Relaxed structures: Sc5Ni2Bi

One point defect at a time was put into Sc5Ni2Bi: Ni vacancy; Bi vacancy; Sc interstitial. The perfect cell has 32 atoms. Its lattice was held, and the atoms relaxed.

Sc5Ni2Bi (I4/mcm), relaxed in r2SCAN:
{"group": "I4/mcm", "cell": {"a": 6.97, "c": 13.515}, "sites": [["Bi", "4a", 0, 0, 0.25], ["Ni", "8h", 0.1337, 0.3663, 0], ["Sc", "4c", 0, 0, 0], ["Sc", "16l", 0.1575, 0.3425, 0.3679]]}

Sc5Ni2Bi (I4/mcm), relaxed in PBEsol:
{"group": "I4/mcm", "cell": {"a": 6.944, "c": 13.23}, "sites": [["Bi", "4a", 0, 0, 0.25], ["Ni", "8h", 0.1328, 0.3672, 0], ["Sc", "4c", 0, 0, 0], ["Sc", "16l", 0.1577, 0.3423, 0.3679]]}

A neutral Ni vacancy in Sc5Ni2Bi (I4/mcm), 32-atom cell, relaxed in r2SCAN:
{"group": "Cmm2", "cell": {"a": 9.858, "b": 13.515, "c": 9.858}, "sites": [["Bi", "4c", 0.25, 0.25, 0.0018], ["Bi", "4c", 0.25, 0.25, 0.4978], ["Ni", "2a", 0, 0, 0.6209], ["Ni", "2a", 0, 0, 0.8872], ["Ni", "2b", 0, 0.5, 0.3894], ["Ni", "4d", 0.1332, 0, 0.2491], ["Ni", "4d", 0.1375, 0.5, 0.7515], ["Sc", "4d", 0.2325, 0, 0.9965], ["Sc", "4d", 0.2446, 0, 0.4982], ["Sc", "4e", 0, 0.1345, 0.4093], ["Sc", "4e", 0, 0.139, 0.0998], ["Sc", "4e", 0, 0.369, 0.5888], ["Sc", "4e", 0, 0.3712, 0.8982], ["Sc", "8f", 0.1576, 0.1352, 0.7491], ["Sc", "8f", 0.1592, 0.37, 0.2517]]}

A neutral Ni vacancy in Sc5Ni2Bi (I4/mcm), 32-atom cell, relaxed in PBEsol:
{"group": "Cmm2", "cell": {"a": 9.82, "b": 13.23, "c": 9.82}, "sites": [["Bi", "4c", 0.25, 0.25, 0.0019], ["Bi", "4c", 0.25, 0.25, 0.4977], ["Ni", "2a", 0, 0, 0.6216], ["Ni", "2a", 0, 0, 0.8875], ["Ni", "2b", 0, 0.5, 0.3884], ["Ni", "4d", 0.1336, 0, 0.2488], ["Ni", "4d", 0.135, 0.5, 0.7513], ["Sc", "4d", 0.2365, 0, 0.9961], ["Sc", "4d", 0.247, 0, 0.4988], ["Sc", "4e", 0, 0.133, 0.4097], ["Sc", "4e", 0, 0.1372, 0.0994], ["Sc", "4e", 0, 0.3676, 0.5893], ["Sc", "4e", 0, 0.3687, 0.8989], ["Sc", "8f", 0.1577, 0.1347, 0.7491], ["Sc", "8f", 0.1585, 0.3697, 0.2513]]}

A neutral Bi vacancy in Sc5Ni2Bi (I4/mcm), 32-atom cell, relaxed in r2SCAN:
{"group": "C222", "cell": {"a": 9.858, "b": 13.515, "c": 9.858}, "sites": [["Bi", "2a", 0, 0, 0], ["Bi", "2c", 0, 0.5, 0.5], ["Bi", "2d", 0, 0, 0.5], ["Ni", "4k", 0.25, 0.25, 0.6164], ["Ni", "4k", 0.25, 0.25, 0.886], ["Ni", "8l", 0.1161, 0.2501, 0.2441], ["Sc", "4g", 0, 0.2379, 0], ["Sc", "4h", 0, 0.2516, 0.5], ["Sc", "8l", 0.0884, 0.3825, 0.7544], ["Sc", "8l", 0.0976, 0.1154, 0.7481], ["Sc", "8l", 0.241, 0.3865, 0.088], ["Sc", "8l", 0.2494, 0.3815, 0.4029]]}

A neutral Bi vacancy in Sc5Ni2Bi (I4/mcm), 32-atom cell, relaxed in PBEsol:
{"group": "C222", "cell": {"a": 9.82, "b": 13.23, "c": 9.82}, "sites": [["Bi", "2a", 0, 0, 0], ["Bi", "2c", 0, 0.5, 0.5], ["Bi", "2d", 0, 0, 0.5], ["Ni", "4k", 0.25, 0.25, 0.617], ["Ni", "4k", 0.25, 0.25, 0.8846], ["Ni", "8l", 0.117, 0.2502, 0.244], ["Sc", "4g", 0, 0.2387, 0], ["Sc", "4h", 0, 0.2525, 0.5], ["Sc", "8l", 0.0885, 0.3827, 0.7549], ["Sc", "8l", 0.097, 0.116, 0.7478], ["Sc", "8l", 0.2411, 0.386, 0.0879], ["Sc", "8l", 0.25, 0.1184, 0.4033]]}

A neutral Sc interstitial in Sc5Ni2Bi (I4/mcm), 32-atom cell, relaxed in r2SCAN:
33
Lattice="-3.4852 3.4852 6.7573 3.4852 -3.4852 6.7573 6.9704 6.9704 0" pbc="T T T"
Sc 4.756 5.645 1.313
Sc 2.341 1.088 1.919
Bi 3.492 3.629 3.352
Sc 3.455 6.94 3.384
Bi 6.771 6.906 3.352
Sc 2.342 -1.143 4.822
Sc 4.571 1.086 4.822
Sc 1.07 2.358 4.881
Sc 5.829 4.57 4.972
Sc 2.113 5.598 5.374
Sc 4.8 8.285 5.371
Ni 4.343 6.056 6.575
Ni 2.571 7.828 6.575
Sc 3.526 -3.311 6.746
Ni 4.338 -0.91 6.695
Sc 6.739 -0.097 6.746
Sc 0.174 0.041 6.746
Ni 2.575 0.853 6.695
Sc 3.389 3.254 6.746
Ni 5.937 2.452 6.76
Ni 7.948 4.463 6.759
Ni -0.853 2.632 6.88
Ni 0.795 4.281 6.881
Sc 5.645 4.756 8.071
Sc 2.319 5.804 8.468
Sc 4.594 8.08 8.467
Sc 2.373 -1.112 8.651
Sc 4.54 1.054 8.651
Sc 1.088 2.341 8.677
Bi 3.629 3.492 10.11
Bi 6.906 6.771 10.11
Sc 2.358 1.07 11.639
Sc 4.57 5.829 11.73

A neutral Sc interstitial in Sc5Ni2Bi (I4/mcm), 32-atom cell, relaxed in PBEsol:
33
Lattice="-3.4718 3.4718 6.6148 3.4718 -3.4718 6.6148 6.9436 6.9436 0" pbc="T T T"
Sc 4.775 5.584 1.324
Sc 2.316 1.099 1.861
Bi 3.475 3.591 3.284
Sc 3.443 6.915 3.31
Bi 6.768 6.884 3.284
Sc 2.329 -1.143 4.728
Sc 4.558 1.086 4.728
Sc 1.066 2.349 4.815
Sc 5.814 4.544 4.847
Sc 2.067 5.539 5.215
Sc 4.819 8.291 5.215
Ni 4.314 6.045 6.388
Ni 2.573 7.786 6.388
Sc 3.482 -3.312 6.6
Ni 4.321 -0.906 6.556
Sc 6.727 -0.066 6.6
Sc 0.159 0.01 6.6
Ni 2.566 0.849 6.556
Ni 5.945 2.474 6.641
Sc 3.406 3.256 6.6
Ni 7.885 4.414 6.641
Ni -0.856 2.616 6.765
Ni 0.799 4.271 6.766
Sc 5.584 4.775 7.939
Sc 2.322 5.793 8.291
Sc 4.565 8.037 8.291
Sc 2.362 -1.11 8.463
Sc 4.525 1.053 8.463
Sc 1.099 2.316 8.476
Bi 3.591 3.475 9.899
Bi 6.884 6.768 9.899
Sc 2.349 1.066 11.43
Sc 4.544 5.814 11.462
